Relaxed structures from a DFT study of an O vacancy near the interface of amorphous SiO2 on amorphous InGaZnO4 (model 2)

They can include metastable forms and reference structures, such as a clean host or a free molecule. Learned potentials proposed many of the starting structures, and made any amorphous part.

A periodic cell (Ga20In20O149Si35Zn20, charge +2), relaxed in HSE06:
244
Lattice="11 0 0 0 11 0 0 0 26.7144" pbc="T T T"
In 0 9.045 0.028
O 3.584 9.058 0.104
Zn 9.039 1.163 0.194
O 6.974 1.401 0.186
O 7.239 3.881 0.536
Zn 10.771 3.517 0.556
O 6.729 6.837 0.704
Zn 5.881 0.052 0.897
O 6.828 9.404 0.891
Ga 2.584 10.528 1.039
O 9.756 10.566 0.976
Zn 2.721 7.563 1.142
O 9.834 7.9 1.365
Zn 2.429 2.586 1.65
O 3.965 6.256 1.719
O 1.513 9.165 1.74
O 4.244 0.016 1.797
O 9.598 2.432 1.798
O 1.058 4.095 1.983
O 9.072 5.342 2.026
O 1.658 0.881 2.089
In 8.524 9.248 2.242
Zn 10.745 6.531 2.286
Zn 10.589 0.72 2.404
In 5.755 6.64 2.545
In 7.923 3.428 2.569
O 3.505 3.314 3.035
O 1.493 6.826 3.016
In 2.859 5.247 3.182
O 7.458 7.65 3.409
O 6.657 2.061 3.462
Ga 1.653 8.609 3.522
Ga 4.569 10.295 3.486
O 8.964 10.819 3.543
O 6.774 5.091 3.634
In 0.058 3.534 3.683
Ga 8.502 6.006 3.744
O 3.524 8.786 3.772
O 6.365 10.228 3.765
Zn 1.985 0.873 4.097
Zn 4.854 2.443 4.069
O 0.22 1.615 4.277
O 9.19 4.033 4.341
Ga 7.406 0.664 4.438
O 4.464 6.285 4.428
O 10.048 6.738 4.388
O 3.872 0.661 4.516
O 1.024 10.057 4.496
Zn 6.834 8.667 5.04
Zn 10.126 0.057 5.148
O 1.538 4.61 5.074
Ga 5.774 5.197 5.327
Ga 3.732 7.747 5.442
O 8.674 1.27 5.714
O 4.576 3.716 5.683
O 1.7 7.836 5.654
In 0.295 6.2 5.941
O 5.05 9.026 5.975
O 8.302 9.521 6.003
O 6.18 1.059 6.244
Ga 2.76 3.655 6.203
O 6.685 6.771 6.205
In 9.071 3.206 6.342
O 7.118 4.272 6.342
Ga 1.366 9.596 6.277
O 2.464 1.831 6.449
In 4.345 0.171 6.549
O 0.103 10.784 6.922
O 9.661 5.202 6.992
O 3.896 6.727 7.027
Zn 6.104 2.833 7.214
Ga 7.872 5.789 7.266
O 2.817 9.919 7.296
Zn 7.782 0.587 7.386
O 10.875 2.9 7.417
Ga 0.923 1.403 7.457
Zn 5.506 7.721 7.501
Ga 8.52 8.929 7.626
O 2.583 4.252 7.951
O 8.012 2.416 8.139
O 0.932 6.374 8.14
O 8.731 7.3 8.242
Ga 2.9 6.082 8.4
Zn -0.001 4.52 8.528
O 4.496 0.641 8.638
O 8.195 10.25 8.798
Zn 3.269 2.599 8.901
O 5.338 3.208 8.937
O 7.178 5.463 8.998
O 1.667 1.418 9.137
O 5.485 8.727 9.062
In 3.641 9.757 9.219
Ga 0.703 7.737 9.538
O 2.578 7.753 9.639
Ga 8.628 2.712 9.822
O 4.166 5.843 9.801
Ga 5.668 4.77 9.861
Ga 8.735 6.186 9.876
O 0.371 9.521 10.007
O 9.946 1.471 10.129
O 9.496 4.402 10.093
Zn 9.678 10.542 10.096
In 5.366 1.486 10.372
Ga 0.658 1.977 10.549
O 10.358 6.982 10.462
In 6.801 8.923 10.611
O 3.711 2.65 10.842
O 1.034 3.78 10.894
O 7.355 2.172 11.09
O 3.381 10.477 11.1
Ga 3.678 7.065 11.222
O 7.844 7.118 11.205
O 5.982 10.73 11.335
O 8.596 9.714 11.575
Ga 2.736 3.866 11.709
O 5.971 4.775 11.679
In 1.471 10.09 11.734
O 5.272 7.92 11.934
Zn 10.61 4.701 11.954
O 0.862 1.077 12.122
O 3.014 5.63 12.273
In 9.596 7.935 12.367
O 2.636 8.207 12.351
In 7.496 0.394 12.546
Zn 6.929 3.409 12.662
In 6.678 6.373 12.832
In 4.242 9.668 12.879
O 10.725 6.29 12.98
Zn 1.427 6.992 13.275
O 0.231 9.107 13.265
O 6.15 1.901 13.517
O 2.581 3.378 13.464
O 10.321 3.455 13.617
O 8.069 4.733 13.554
O 2.385 10.472 13.814
O 8.945 0.678 13.856
In 0.915 2.095 13.917
O 8.093 7.583 13.868
O 5.61 10.528 14.145
In 3.442 5.029 14.323
O 5.247 6.201 14.414
Si 1.073 9.841 14.486
Si 9.17 4.096 14.599
Si 5.586 1.029 14.776
O 0.124 0.053 15.019
O 2.156 6.448 15.125
O 4.116 1.512 15.24
Si 9.482 10.964 15.168
O 8.308 3.014 15.441
Si 8.11 8.101 15.407
O 8.937 9.47 15.351
O 3.977 8.229 15.563
O 1.616 2.447 15.75
Si 5.249 7.228 15.709
O 1.368 8.844 15.705
O 9.844 5.022 15.759
O 6.541 8.152 15.82
O 6.573 1.168 16.055
Si 2.489 7.746 16.059
Si 3.135 2.386 16.165
O 3.858 3.953 16.178
O 9.146 0.764 16.512
Si 7.966 1.858 16.511
O 8.804 7.21 16.527
O 5.016 6.218 16.943
Si 9.394 5.83 17.096
Si 4.633 4.732 17.442
O 2.543 7.545 17.633
O 3.161 1.917 17.689
O 5.933 3.915 17.824
O 8.262 5.046 17.93
O 7.955 2.413 18.017
O 10.564 6.194 18.143
O 0.746 0.774 18.422
Si 7.395 3.83 18.52
O 3.64 4.806 18.677
Si 2.012 1.758 18.809
Si 2.577 7.919 19.209
O 1.402 3.181 19.258
O 9.867 9.772 19.252
O 2.99 9.452 19.466
Si 10.852 0.043 19.573
Si 10.854 6.548 19.707
O 1.136 7.516 19.784
O 2.882 1.075 19.992
O 3.656 7.035 19.999
O 7.337 3.861 20.119
Si 3.783 5.447 20.168
O 9.92 1.123 20.359
O 9.689 7.424 20.426
O 0.103 5.138 20.48
Si 2.551 10.594 20.535
Si 1.242 3.995 20.646
Si 9.29 8.984 20.591
O 0.955 10.496 20.637
O 5.227 5.222 20.773
O 7.701 9.04 20.948
O 2.622 4.754 21.037
Si 6.492 4.449 21.364
Si 9.393 0.576 21.796
O 0.965 2.875 21.777
O 9.814 9.965 21.832
O 7.776 0.522 21.916
O 3.189 10.459 21.983
O 7.367 5.494 22.192
Si 7.251 9.992 22.209
O 5.93 3.243 22.271
O 5.66 9.866 22.288
O 10.041 1.5 22.948
Si 4.418 10.6 22.986
Si 0.455 2.262 23.164
O 4.877 1.097 23.354
O 9.622 4.961 23.379
O 8.858 7.375 23.362
Si 8.27 5.864 23.468
Si 5.335 2.609 23.6
O 7.831 9.681 23.706
O 1.393 1.223 24.007
O 3.99 3.363 24.165
O 0.473 3.468 24.23
O 0.947 5.996 24.261
Si 8.886 8.64 24.363
O 3.945 9.909 24.359
Si 10.782 4.887 24.466
O 6.464 2.753 24.769
O 7.525 5.593 24.848
O 3.23 7.348 24.781
O 10.306 9.18 24.832
Si 4.044 8.643 25.328
Si 2.07 6.369 25.356
O 5.616 8.274 25.433
Si 1.222 1.276 25.623
Si 3.484 3.528 25.678
O 8.207 8.117 25.783
O 2.784 4.965 25.887
O 10.229 4.911 26.019
O 10.809 1.829 26.19
O 2.393 2.377 26.228
O 1.556 10.818 26.231
Si 6.353 2.844 26.377
Si 6.777 8.186 26.516
O 1.326 7.133 26.574
O 4.755 3.161 26.668
In 8.346 5.66 26.708

A periodic cell (Ga20In20O149Si35Zn20), relaxed in HSE06:
244
Lattice="11 0 0 0 11 0 0 0 26.7144" pbc="T T T"
In 8.331 5.677 0.045
O 6.946 1.387 0.146
In 10.994 9.034 0.077
O 3.516 9.067 0.132
Zn 9.011 1.135 0.222
O 7.218 3.879 0.527
Zn 10.703 3.499 0.609
O 6.714 6.86 0.738
O 6.815 9.427 0.918
Zn 5.872 0.087 0.968
O 9.749 10.541 0.99
Ga 2.536 10.53 1.126
Zn 2.672 7.583 1.243
O 9.779 7.846 1.338
Zn 2.342 2.565 1.738
O 3.978 6.282 1.72
O 4.227 0.002 1.829
O 9.506 2.388 1.768
O 1.457 9.175 1.833
O 0.983 4.068 2.015
O 9.043 5.313 2.041
O 1.632 0.858 2.175
Zn 10.727 6.524 2.315
In 8.51 9.218 2.269
Zn 10.547 0.722 2.454
In 7.883 3.416 2.587
In 5.741 6.667 2.606
O 3.521 3.357 2.969
O 1.5 6.833 2.968
In 2.868 5.272 3.2
O 6.589 2.019 3.4
O 7.471 7.639 3.455
Ga 4.553 10.266 3.517
O 8.914 10.807 3.529
O 6.75 5.071 3.643
Ga 1.61 8.595 3.663
In 0.058 3.566 3.784
Ga 8.488 5.972 3.78
O 3.502 8.777 3.779
O 6.35 10.185 3.798
Zn 4.79 2.411 4.044
O 0.138 1.612 4.249
Zn 1.895 0.808 4.309
Ga 7.35 0.666 4.429
O 9.146 4.041 4.359
O 4.439 6.279 4.433
O 10.07 6.696 4.357
O 3.848 0.634 4.534
O 0.899 9.997 4.667
O 1.52 4.628 5.062
Zn 10.055 0.022 5.17
Zn 6.937 8.687 5.157
Ga 5.735 5.157 5.34
Ga 3.712 7.741 5.479
O 8.624 1.32 5.646
O 4.543 3.686 5.604
O 1.743 7.77 5.588
In 0.273 6.244 5.989
O 5.043 9.025 5.989
O 6.64 6.735 6.139
O 8.412 9.538 6.114
Ga 2.756 3.649 6.158
O 6.178 0.952 6.265
O 2.341 1.845 6.294
In 9.009 3.224 6.374
O 7.048 4.231 6.404
In 4.314 0.063 6.543
Ga 1.046 9.446 6.538
O 9.563 5.292 7.013
O 3.947 6.714 7.048
O 10.99 10.98 6.97
Zn 7.882 0.34 7.282
Zn 6.177 2.683 7.282
Ga 7.769 5.815 7.3
O 2.687 9.872 7.28
Ga 0.879 1.515 7.424
O 10.853 3.031 7.384
Zn 5.563 7.747 7.505
Ga 9.316 8.824 7.556
O 2.713 4.2 7.905
O 8.047 2.272 8.13
O 0.976 6.237 8.096
O 8.342 7.393 8.293
Ga 2.911 6.04 8.377
Zn 10.914 4.59 8.548
O 4.41 0.619 8.6
O 8.432 10.088 8.754
Zn 3.311 2.598 8.893
O 5.369 3.108 8.984
O 7.165 5.325 9.044
O 1.653 1.519 9.095
O 5.433 8.736 9.074
In 3.557 9.708 9.185
Ga 0.635 7.89 9.251
O 2.543 7.74 9.556
Ga 8.607 2.732 9.798
O 4.126 5.772 9.817
Ga 8.703 6.24 9.81
Ga 5.639 4.698 9.892
O 0.527 9.636 10.037
Zn 9.844 10.614 10.005
O 9.49 4.438 10.094
O 9.96 1.548 10.188
In 7.1 9.037 10.223
O 10.334 7.115 10.275
In 5.276 1.372 10.398
Ga 0.688 2.027 10.546
O 3.708 2.664 10.864
O 1.048 3.817 10.924
O 7.354 2.196 11.084
O 3.488 10.567 11.067
Ga 3.67 7.072 11.162
O 7.854 7.199 11.157
O 6.122 10.665 11.255
O 8.747 9.786 11.515
Ga 2.748 3.909 11.709
O 5.933 4.787 11.718
In 1.566 10.136 11.763
Zn 10.579 4.716 11.907
O 5.243 7.858 11.918
O 0.922 1.122 12.119
O 2.982 5.68 12.273
In 9.632 7.986 12.262
O 2.659 8.266 12.272
In 7.631 0.437 12.413
Zn 6.906 3.421 12.661
In 6.666 6.457 12.753
In 4.375 9.633 12.756
O 10.734 6.335 12.861
Zn 1.427 7.062 13.192
O 0.287 9.078 13.31
O 6.188 1.848 13.472
O 2.624 3.422 13.48
O 8.066 4.745 13.55
O 10.33 3.475 13.61
O 8.133 7.605 13.829
O 2.431 10.482 13.806
O 8.947 0.688 13.867
In 0.947 2.14 13.896
O 5.577 10.491 14.159
In 3.462 5.102 14.292
O 5.282 6.218 14.427
Si 1.123 9.863 14.492
Si 9.163 4.099 14.579
Si 5.609 0.999 14.735
O 0.151 0.072 15.005
O 2.159 6.517 15.086
O 4.165 1.555 15.226
Si 9.513 10.967 15.157
O 8.304 3.02 15.435
Si 8.152 8.103 15.367
O 8.982 9.471 15.367
O 4.022 8.233 15.622
O 1.638 2.453 15.743
Si 5.295 7.236 15.719
O 9.851 5.003 15.76
O 6.59 8.156 15.816
O 1.433 8.925 15.763
O 6.594 1.141 16.027
Si 3.165 2.414 16.135
Si 2.515 7.776 16.057
O 3.863 3.993 16.17
O 9.174 0.773 16.504
Si 7.975 1.847 16.485
O 8.831 7.202 16.501
O 5.082 6.224 16.966
Si 9.39 5.818 17.083
Si 4.647 4.746 17.434
O 2.544 7.508 17.632
O 3.179 1.943 17.668
O 5.919 3.894 17.842
O 8.249 5.041 17.923
O 7.95 2.403 17.999
O 10.548 6.171 18.155
O 0.765 0.775 18.414
Si 7.391 3.815 18.513
O 3.647 4.826 18.669
Si 2.038 1.759 18.787
Si 2.576 7.906 19.197
O 1.419 3.17 19.27
O 9.887 9.768 19.256
O 2.991 9.442 19.447
Si 10.871 0.045 19.565
Si 10.856 6.537 19.709
O 1.133 7.513 19.776
O 2.913 1.063 19.961
O 3.649 7.039 20.015
O 7.338 3.844 20.119
Si 3.796 5.45 20.163
O 9.936 1.125 20.349
O 9.699 7.422 20.435
O 0.127 5.132 20.489
Si 2.572 10.59 20.518
Si 9.306 8.985 20.598
O 0.976 10.506 20.632
Si 1.264 3.983 20.659
O 5.25 5.239 20.755
O 2.649 4.741 21.038
O 7.716 9.046 20.958
Si 6.489 4.433 21.366
Si 9.408 0.582 21.789
O 0.991 2.866 21.793
O 9.835 9.973 21.829
O 7.789 0.527 21.898
O 3.215 10.45 21.962
O 7.366 5.455 22.219
Si 7.266 10.001 22.221
O 5.873 3.239 22.256
O 5.677 9.868 22.311
O 10.047 1.511 22.936
Si 4.419 10.589 23.004
Si 0.464 2.262 23.185
O 4.867 1.092 23.362
O 9.627 4.983 23.398
O 8.81 7.386 23.366
Si 8.261 5.861 23.496
Si 5.3 2.614 23.608
O 7.862 9.713 23.709
O 1.379 1.214 24.035
O 3.95 3.349 24.178
O 0.47 3.477 24.231
O 0.939 5.999 24.302
Si 8.874 8.638 24.389
O 3.916 9.894 24.358
Si 10.774 4.89 24.502
O 6.446 2.777 24.752
O 3.213 7.348 24.808
O 7.526 5.598 24.878
O 10.307 9.135 24.858
Si 2.062 6.372 25.404
Si 4.003 8.653 25.374
O 5.58 8.301 25.477
Si 1.199 1.271 25.66
Si 3.457 3.514 25.705
O 8.16 8.139 25.786
O 2.776 4.96 25.909
O 10.206 4.898 26.039
O 10.777 1.828 26.186
O 2.364 2.374 26.249
O 1.533 10.821 26.281
Si 6.341 2.843 26.369
O 1.316 7.139 26.611
Si 6.749 8.207 26.554
O 4.744 3.143 26.66

A periodic cell (Ga20In20O149Si35Zn20), relaxed in HSE06:
244
Lattice="11 0 0 0 11 0 0 0 26.7144" pbc="T T T"
In 8.335 5.656 0.04
O 6.938 1.382 0.12
O 3.533 9.041 0.11
In 10.982 9.036 0.062
Zn 9.001 1.136 0.176
O 7.216 3.874 0.528
Zn 10.723 3.49 0.614
O 6.728 6.851 0.731
Zn 5.876 0.08 0.95
O 6.816 9.419 0.903
O 9.734 10.551 0.978
Ga 2.555 10.522 1.051
Zn 2.669 7.55 1.205
O 9.785 7.863 1.357
O 9.489 2.376 1.715
Zn 2.378 2.608 1.678
O 3.972 6.262 1.709
O 4.22 0.002 1.793
O 1.461 9.185 1.765
O 0.987 4.064 2.016
O 9.045 5.322 2.046
O 1.633 0.889 2.06
Zn 10.727 6.531 2.329
In 8.509 9.239 2.271
Zn 10.555 0.772 2.393
In 7.921 3.415 2.591
In 5.731 6.654 2.584
O 3.647 3.36 2.833
O 1.51 6.84 2.939
In 2.882 5.239 3.204
O 6.646 2.022 3.415
O 7.439 7.651 3.446
Ga 4.549 10.277 3.489
O 6.759 5.076 3.646
Ga 1.634 8.599 3.574
O 8.955 10.801 3.564
O 3.517 8.768 3.722
O 6.351 10.219 3.736
Ga 8.474 5.99 3.773
In 0.127 3.685 3.873
Zn 4.836 2.437 3.992
Zn 1.954 0.864 4.074
O 0.212 1.68 4.204
O 9.168 4.049 4.371
O 4.451 6.286 4.436
O 10.043 6.707 4.367
O 3.846 0.668 4.484
Ga 7.375 0.654 4.451
O 0.989 10.093 4.502
O 1.744 4.509 4.923
Zn 10.151 0.195 5.113
Zn 6.814 8.694 5.085
Ga 5.751 5.166 5.332
Ga 3.688 7.738 5.452
O 4.605 3.667 5.612
O 1.712 7.893 5.589
O 8.653 1.334 5.667
O 4.984 9.052 5.943
O 6.168 0.997 6.239
Ga 2.811 3.639 6.153
O 6.616 6.725 6.183
O 8.113 9.601 6.169
In 10.749 6.984 6.313
Ga 1.276 9.631 6.312
O 2.479 1.819 6.439
In 9.005 3.259 6.379
O 7.061 4.24 6.418
In 4.285 0.179 6.535
O 0.076 10.933 6.899
O 9.502 5.346 7.138
O 3.909 6.766 7.057
Zn 7.843 0.37 7.292
Zn 6.156 2.711 7.269
O 10.876 3.018 7.336
O 2.75 9.934 7.312
Ga 0.92 1.507 7.436
Ga 7.675 5.787 7.4
Zn 5.535 7.814 7.472
Ga 9.056 8.782 7.498
O 2.665 4.216 7.902
O 8.044 2.283 8.133
O 0.984 6.345 8.246
Ga 2.917 6.031 8.374
O 8.156 7.407 8.436
Zn 10.968 4.614 8.453
O 4.452 0.622 8.629
O 8.463 10.089 8.757
Zn 3.299 2.597 8.894
O 5.339 3.108 8.968
O 1.638 1.508 9.128
O 7.169 5.219 9.134
O 5.446 8.735 9.084
In 3.613 9.738 9.218
Ga 0.756 7.78 9.54
O 2.635 7.777 9.661
Ga 8.612 2.739 9.8
O 4.11 5.75 9.833
Ga 5.599 4.656 9.944
Ga 8.685 6.184 9.876
O 0.553 9.585 10.027
Zn 9.861 10.577 10.017
O 9.525 4.422 10.116
O 9.95 1.523 10.186
In 7.121 8.982 10.227
O 10.283 7.129 10.35
In 5.298 1.376 10.412
Ga 0.665 2.031 10.568
O 3.728 2.673 10.868
O 1.06 3.802 10.965
O 7.352 2.198 11.086
O 3.492 10.577 11.107
Ga 3.694 7.064 11.201
O 7.847 7.15 11.224
O 6.138 10.645 11.249
O 8.755 9.756 11.523
Ga 2.762 3.899 11.731
O 5.88 4.759 11.774
In 1.574 10.137 11.785
Zn 10.587 4.704 11.932
O 5.252 7.849 11.946
O 0.9 1.106 12.131
O 2.98 5.675 12.299
In 9.607 7.966 12.334
O 2.662 8.264 12.327
In 7.642 0.42 12.403
Zn 6.905 3.402 12.68
In 6.653 6.428 12.797
In 4.38 9.626 12.782
O 10.747 6.322 12.896
Zn 1.435 7.053 13.24
O 0.277 9.086 13.318
O 6.193 1.819 13.472
O 2.638 3.406 13.499
O 10.335 3.461 13.63
O 8.071 4.731 13.552
O 2.417 10.497 13.831
O 8.941 0.679 13.873
In 0.957 2.125 13.911
O 8.117 7.587 13.88
O 5.578 10.472 14.186
In 3.466 5.091 14.314
O 5.279 6.219 14.462
Si 1.113 9.863 14.508
Si 9.167 4.094 14.59
Si 5.613 0.985 14.744
O 0.142 0.069 15.025
O 2.163 6.501 15.118
O 4.17 1.548 15.229
Si 9.505 10.967 15.168
O 8.303 3.023 15.449
Si 8.14 8.105 15.41
O 8.97 9.473 15.384
O 4.014 8.236 15.644
O 1.645 2.447 15.757
O 9.849 5.015 15.759
Si 5.286 7.24 15.752
O 1.419 8.909 15.768
O 6.581 8.159 15.863
O 6.594 1.14 16.037
Si 3.174 2.405 16.143
Si 2.509 7.772 16.079
O 3.873 3.983 16.182
O 9.171 0.775 16.515
Si 7.973 1.848 16.498
O 8.835 7.212 16.538
O 5.069 6.226 16.994
Si 9.4 5.82 17.093
Si 4.646 4.741 17.451
O 3.191 1.929 17.673
O 2.536 7.514 17.654
O 5.925 3.9 17.857
O 8.262 5.037 17.927
O 7.948 2.401 18.012
O 10.568 6.167 18.155
O 0.77 0.766 18.41
Si 7.4 3.818 18.522
O 3.638 4.814 18.678
Si 2.039 1.754 18.785
Si 2.576 7.905 19.22
O 9.893 9.758 19.245
O 1.419 3.169 19.253
O 2.994 9.438 19.472
Si 10.87 0.038 19.558
Si 10.858 6.532 19.713
O 1.133 7.509 19.8
O 2.909 1.064 19.967
O 3.649 7.029 20.028
O 7.359 3.857 20.125
Si 3.79 5.439 20.172
O 9.925 1.117 20.332
O 9.692 7.413 20.425
O 0.12 5.124 20.486
Si 2.567 10.595 20.531
Si 1.256 3.974 20.647
Si 9.302 8.977 20.584
O 0.97 10.507 20.634
O 5.244 5.22 20.756
O 7.711 9.038 20.936
O 2.638 4.731 21.041
Si 6.495 4.433 21.366
Si 9.395 0.576 21.773
O 0.974 2.849 21.766
O 9.825 9.967 21.815
O 7.777 0.518 21.878
O 3.205 10.467 21.977
O 5.9 3.219 22.24
O 7.351 5.47 22.222
Si 7.258 9.991 22.199
O 5.667 9.86 22.28
O 10.028 1.509 22.92
Si 4.427 10.588 22.999
Si 0.45 2.255 23.162
O 4.894 1.082 23.368
O 9.61 4.97 23.392
O 8.821 7.383 23.359
Si 8.256 5.864 23.495
Si 5.322 2.608 23.596
O 7.849 9.702 23.69
O 1.372 1.208 23.997
O 3.966 3.352 24.138
O 0.464 3.472 24.205
O 0.927 5.993 24.272
Si 8.873 8.64 24.376
O 3.942 9.885 24.353
Si 10.767 4.88 24.488
O 6.466 2.789 24.738
O 3.213 7.342 24.77
O 10.301 9.154 24.842
O 7.522 5.608 24.878
Si 2.056 6.369 25.366
Si 4.019 8.63 25.351
O 5.591 8.266 25.461
Si 1.204 1.267 25.623
Si 3.463 3.516 25.663
O 8.172 8.142 25.779
O 2.775 4.959 25.867
O 10.209 4.885 26.03
O 10.786 1.821 26.164
O 2.371 2.374 26.198
O 1.546 10.81 26.22
Si 6.343 2.845 26.356
Si 6.758 8.195 26.543
O 4.745 3.148 26.621
O 1.312 7.135 26.573

A periodic cell (Ga20In20O149Si35Zn20, charge +1, net moment 1 μB), relaxed in HSE06:
244
Lattice="11 0 0 0 11 0 0 0 26.7144" pbc="T T T"
In 8.336 5.675 0.022
In 10.993 9.047 0.052
O 3.549 9.067 0.116
Zn 9.023 1.157 0.21
O 6.958 1.401 0.16
O 7.227 3.886 0.529
Zn 10.729 3.518 0.586
O 6.719 6.854 0.726
Zn 5.876 0.075 0.924
O 6.819 9.421 0.903
O 9.752 10.562 0.985
Ga 2.562 10.538 1.079
Zn 2.693 7.575 1.184
O 9.801 7.88 1.352
Zn 2.377 2.588 1.688
O 3.966 6.271 1.717
O 4.238 0.011 1.81
O 9.543 2.416 1.779
O 1.486 9.177 1.776
O 1.013 4.094 2.002
O 9.05 5.333 2.038
O 1.653 0.877 2.134
Zn 10.725 6.54 2.313
In 8.511 9.238 2.257
Zn 10.574 0.732 2.423
In 7.897 3.426 2.577
In 5.741 6.657 2.579
O 3.494 3.336 3.016
O 1.493 6.843 2.989
In 2.854 5.266 3.189
O 6.619 2.043 3.429
O 7.458 7.647 3.441
Ga 4.568 10.285 3.497
O 8.94 10.811 3.539
O 6.749 5.079 3.638
Ga 1.638 8.616 3.575
In 0.05 3.572 3.743
Ga 8.484 5.988 3.77
O 3.516 8.786 3.777
O 6.363 10.205 3.781
Zn 4.82 2.432 4.06
Zn 1.954 0.882 4.205
O 0.172 1.627 4.245
Ga 7.378 0.67 4.435
O 9.156 4.05 4.357
O 4.436 6.28 4.428
O 10.05 6.727 4.371
O 3.874 0.649 4.528
O 0.979 10.055 4.553
Zn 10.097 0.062 5.144
O 1.507 4.64 5.074
Zn 6.898 8.681 5.112
Ga 5.74 5.167 5.333
Ga 3.725 7.746 5.458
O 4.543 3.701 5.642
O 1.709 7.827 5.623
O 8.657 1.302 5.673
In 0.26 6.244 5.978
O 5.054 9.024 5.977
O 8.322 9.564 6.108
O 6.192 0.997 6.242
Ga 2.74 3.656 6.171
O 6.643 6.729 6.162
O 2.358 1.843 6.323
In 9.026 3.216 6.367
O 7.071 4.232 6.376
Ga 1.247 9.553 6.356
In 4.36 0.092 6.54
O 0.049 10.862 6.941
O 9.592 5.26 7.02
O 3.916 6.734 7.037
Zn 7.835 0.405 7.321
Zn 6.154 2.731 7.263
Ga 7.785 5.784 7.299
O 2.766 9.901 7.282
Ga 0.893 1.464 7.434
O 10.846 2.964 7.412
Zn 5.553 7.74 7.497
Ga 9.053 8.874 7.602
O 2.636 4.226 7.922
O 8.023 2.295 8.134
O 0.95 6.316 8.124
O 8.384 7.333 8.314
Ga 2.911 6.057 8.385
Zn 10.944 4.559 8.543
O 4.465 0.615 8.609
O 8.315 10.117 8.806
Zn 3.289 2.612 8.903
O 5.334 3.14 8.954
O 7.177 5.302 9.04
O 1.666 1.471 9.102
O 5.431 8.708 9.076
In 3.597 9.73 9.203
Ga 0.688 7.793 9.44
O 2.571 7.738 9.603
Ga 8.615 2.703 9.806
O 4.145 5.791 9.807
Ga 5.641 4.705 9.892
Ga 8.7 6.183 9.85
O 0.461 9.57 10.028
O 9.501 4.401 10.1
Zn 9.761 10.565 10.07
O 9.961 1.499 10.157
In 5.319 1.415 10.381
O 10.324 7.048 10.354
In 6.971 8.973 10.388
Ga 0.68 1.998 10.543
O 3.713 2.653 10.858
O 1.05 3.794 10.906
O 7.347 2.172 11.085
O 3.436 10.537 11.078
Ga 3.699 7.065 11.189
O 7.849 7.14 11.188
O 6.054 10.682 11.293
O 8.674 9.737 11.565
Ga 2.747 3.888 11.713
O 5.933 4.773 11.714
In 1.53 10.111 11.758
Zn 10.596 4.693 11.931
O 5.284 7.896 11.902
O 0.899 1.097 12.118
O 3.009 5.657 12.274
In 9.612 7.948 12.322
O 2.669 8.238 12.304
In 7.556 0.403 12.489
Zn 6.919 3.411 12.66
In 6.666 6.417 12.793
In 4.332 9.651 12.797
O 10.749 6.308 12.901
Zn 1.441 7.034 13.228
O 0.276 9.077 13.294
O 6.172 1.871 13.497
O 2.604 3.402 13.475
O 8.071 4.736 13.545
O 10.33 3.464 13.616
O 2.421 10.47 13.808
O 8.953 0.689 13.858
In 0.935 2.115 13.905
O 8.121 7.58 13.857
O 5.61 10.507 14.146
In 3.456 5.068 14.309
O 5.266 6.216 14.421
Si 1.111 9.849 14.492
Si 9.166 4.097 14.587
Si 5.604 1.009 14.758
O 0.145 0.061 15.003
O 2.163 6.491 15.102
O 4.146 1.525 15.238
Si 9.505 10.968 15.157
O 8.306 3.018 15.436
Si 8.14 8.102 15.39
O 8.961 9.475 15.351
O 4.009 8.233 15.607
O 1.633 2.443 15.745
Si 5.28 7.232 15.721
O 1.412 8.893 15.746
O 9.845 5.016 15.756
O 6.575 8.151 15.825
O 6.591 1.15 16.043
Si 3.156 2.396 16.15
Si 2.51 7.763 16.063
O 3.866 3.969 16.172
O 9.17 0.772 16.503
Si 7.978 1.852 16.497
O 8.835 7.217 16.521
O 5.062 6.213 16.956
Si 9.392 5.824 17.09
Si 4.643 4.734 17.439
O 2.547 7.517 17.637
O 3.172 1.932 17.68
O 5.921 3.893 17.846
O 8.244 5.048 17.915
O 7.96 2.41 18.006
O 10.555 6.168 18.156
O 0.757 0.774 18.417
Si 7.395 3.822 18.517
O 3.638 4.82 18.668
Si 2.026 1.758 18.798
Si 2.576 7.91 19.205
O 1.41 3.175 19.265
O 9.876 9.77 19.253
O 2.991 9.445 19.455
Si 10.862 0.043 19.567
Si 10.855 6.54 19.711
O 1.131 7.517 19.778
O 2.897 1.067 19.976
O 3.648 7.036 20.015
O 7.351 3.855 20.12
Si 3.791 5.447 20.162
O 9.93 1.124 20.352
O 9.693 7.422 20.43
O 0.122 5.137 20.493
Si 2.561 10.59 20.525
Si 9.298 8.984 20.593
O 0.965 10.498 20.632
Si 1.257 3.987 20.654
O 5.245 5.229 20.747
O 2.643 4.74 21.038
O 7.708 9.044 20.952
Si 6.494 4.444 21.36
Si 9.401 0.579 21.791
O 0.98 2.869 21.786
O 9.824 9.969 21.83
O 7.784 0.527 21.904
O 3.2 10.453 21.972
O 7.361 5.479 22.207
Si 7.258 9.999 22.213
O 5.899 3.246 22.258
O 5.668 9.872 22.295
O 10.044 1.506 22.941
Si 4.418 10.599 22.992
Si 0.458 2.264 23.175
O 4.869 1.1 23.352
O 9.618 4.973 23.389
O 8.832 7.383 23.365
Si 8.261 5.866 23.484
Si 5.315 2.617 23.599
O 7.843 9.7 23.707
O 1.385 1.224 24.023
O 3.967 3.361 24.168
O 0.467 3.477 24.229
O 0.938 6.002 24.277
Si 8.876 8.642 24.377
O 3.935 9.909 24.359
Si 10.774 4.893 24.483
O 6.452 2.771 24.756
O 3.217 7.356 24.787
O 10.303 9.163 24.845
O 7.521 5.601 24.866
Si 4.023 8.653 25.348
Si 2.062 6.378 25.373
O 5.596 8.286 25.455
Si 1.21 1.282 25.643
Si 3.47 3.53 25.688
O 8.18 8.131 25.786
O 2.778 4.971 25.893
O 10.215 4.912 26.029
O 10.793 1.837 26.191
O 2.377 2.386 26.239
O 1.546 10.829 26.256
Si 6.346 2.851 26.369
Si 6.759 8.2 26.536
O 1.317 7.144 26.586
O 4.749 3.162 26.661
